Relaxed point defects in Y2BiSb (R-3m)

Each is one defect in a periodic cell, named by the atoms that it adds and removes. Nearby atoms may have rearranged, and its site needn't be the most stable one. Unless it was free, the lattice is the bulk crystal's, which may come from another functional.

One Y vacancy (Bi12Sb12Y23), relaxed in r2SCAN:
47
Lattice="-11.073 1.2786 7.2372 2.2146 1.2786 -14.4744 -4.4292 -10.2288 7.2372" pbc="T T T"
Sb -0.008 -0.005 -10.852
Y 0.018 -2.52 -9.095
Y -2.174 1.276 -9.095
Bi -2.219 -1.281 -7.235
Y -6.661 -3.845 -5.402
Y -2.218 -3.847 -5.382
Y -4.44 0.003 -5.382
Y 0.016 0.009 -5.41
Y -4.401 -7.69 -5.341
Y -8.86 0.034 -5.341
Sb -6.644 -6.393 -3.62
Sb -2.212 -6.385 -3.62
Sb -8.858 -2.558 -3.62
Sb -4.443 -2.565 -3.618
Sb -6.636 1.277 -3.62
Y -4.399 -5.15 -1.851
Y -2.218 -1.28 -1.852
Y -6.659 -1.235 -1.851
Y -8.857 -5.113 -1.846
Bi -8.853 -7.669 -0.001
Bi -4.378 -7.703 -0.032
Bi -11.068 -3.833 -0.001
Bi -6.638 -3.832 -0.007
Bi -2.206 -3.831 0.002
Bi -4.421 0.005 0.002
Bi -0.001 -0.001 -0.004
Bi -8.86 0.06 -0.032
Y -6.625 -6.404 1.837
Y -8.858 -2.536 1.837
Y -11.103 -6.41 1.894
Y -4.418 -2.551 1.855
Sb -6.642 -8.951 3.621
Sb -8.848 -5.108 3.602
Sb -4.427 -5.117 3.623
Sb -11.073 -1.276 3.621
Sb -6.645 -1.275 3.623
Y -8.901 -7.676 5.387
Y -4.43 -7.668 5.391
Y -11.098 -3.871 5.387
Y -6.647 -3.838 5.392
Y -8.856 -0.002 5.391
Bi -11.122 -6.421 7.204
Bi -6.654 -6.403 7.233
Bi -8.872 -2.561 7.233
Y -11.086 -8.94 9.061
Y -13.285 -5.13 9.061
Sb -13.285 -7.67 10.864

One Bi vacancy (Bi11Sb12Y24), relaxed in r2SCAN:
47
Lattice="-11.073 1.2786 7.2372 2.2146 1.2786 -14.4744 -4.4292 -10.2288 7.2372" pbc="T T T"
Sb 0.009 0.005 -10.876
Y -0.002 -2.553 -9.077
Y -2.212 1.275 -9.077
Bi -2.211 -1.277 -7.24
Y -4.454 -7.655 -5.361
Y -6.643 -3.836 -5.394
Y -2.214 -3.844 -5.394
Y -8.857 -0.03 -5.361
Y -4.435 0.005 -5.394
Y -0.003 -0.002 -5.387
Sb -6.634 -6.394 -3.626
Sb -2.213 -6.407 -3.64
Sb -4.421 -2.552 -3.615
Sb -8.854 -2.548 -3.626
Sb -6.655 1.287 -3.64
Y -2.244 -1.296 -1.878
Y -8.865 -5.118 -1.842
Y -4.428 -5.115 -1.841
Y -6.643 -1.277 -1.841
Bi -8.888 -7.672 -0.003
Bi -4.431 -7.668 0
Bi -11.088 -3.861 -0.003
Bi -6.644 -3.836 0
Bi -2.199 -3.81 0.003
Bi -8.856 -0.004 0
Bi -4.399 0 0.003
Y -6.644 -6.394 1.841
Y -8.86 -2.557 1.841
Y -4.422 -2.553 1.842
Y -11.043 -6.376 1.878
Sb -6.633 -8.958 3.64
Sb -8.867 -5.119 3.615
Sb -4.433 -5.124 3.626
Sb -11.074 -1.265 3.64
Sb -6.654 -1.277 3.626
Y -13.284 -7.67 5.387
Y -8.852 -7.676 5.394
Y -4.431 -7.642 5.361
Y -11.074 -3.828 5.394
Y -6.644 -3.836 5.394
Y -8.833 -0.016 5.361
Bi -11.076 -6.395 7.24
Bi -6.632 -6.413 7.237
Bi -8.87 -2.537 7.237
Y -11.075 -8.946 9.077
Y -13.285 -5.118 9.077
Sb -13.297 -7.677 10.876

One Sb vacancy (Bi12Sb11Y24), relaxed in r2SCAN:
47
Lattice="-11.073 1.2786 7.2372 2.2146 1.2786 -14.4744 -4.4292 -10.2288 7.2372" pbc="T T T"
Sb 0.003 0.002 -10.858
Y 0.001 -2.565 -9.087
Y -2.221 1.283 -9.087
Bi -2.21 -1.276 -7.236
Y -4.423 -7.676 -5.383
Y -6.65 -3.839 -5.385
Y -2.214 -3.839 -5.385
Y -8.859 0.008 -5.383
Y -4.432 0.002 -5.385
Y -0.04 -0.023 -5.42
Sb -6.661 -6.394 -3.62
Sb -2.215 -6.391 -3.619
Sb -8.868 -2.572 -3.62
Sb -4.429 -2.557 -3.619
Sb -6.643 1.277 -3.619
Y -4.427 -5.116 -1.852
Y -6.644 -1.276 -1.852
Y -2.209 -1.275 -1.852
Y -8.818 -5.091 -1.817
Bi -8.872 -7.662 -0.025
Bi -4.416 -7.681 0.025
Bi -11.071 -3.852 -0.025
Bi -6.648 -3.838 -0.001
Bi -2.217 -3.841 0.005
Bi -8.86 0.016 0.025
Bi -4.435 0.001 0.005
Y -11.069 -6.391 1.845
Y -6.638 -6.398 1.85
Y -8.859 -2.55 1.85
Y -4.428 -2.557 1.852
Sb -6.626 -8.949 3.62
Sb -8.861 -5.116 3.621
Sb -4.422 -5.127 3.619
Sb -11.063 -1.264 3.62
Sb -6.651 -1.266 3.619
Y -13.291 -7.674 5.392
Y -8.864 -7.667 5.383
Y -4.466 -7.65 5.418
Y -11.072 -3.843 5.383
Y -6.645 -3.836 5.385
Y -8.858 -0.042 5.418
Bi -6.638 -6.394 7.233
Bi -8.856 -2.552 7.233
Bi -11.084 -6.4 7.262
Y -11.037 -8.972 9.057
Y -13.288 -5.072 9.057
Bi -15.491 -8.944 14.449
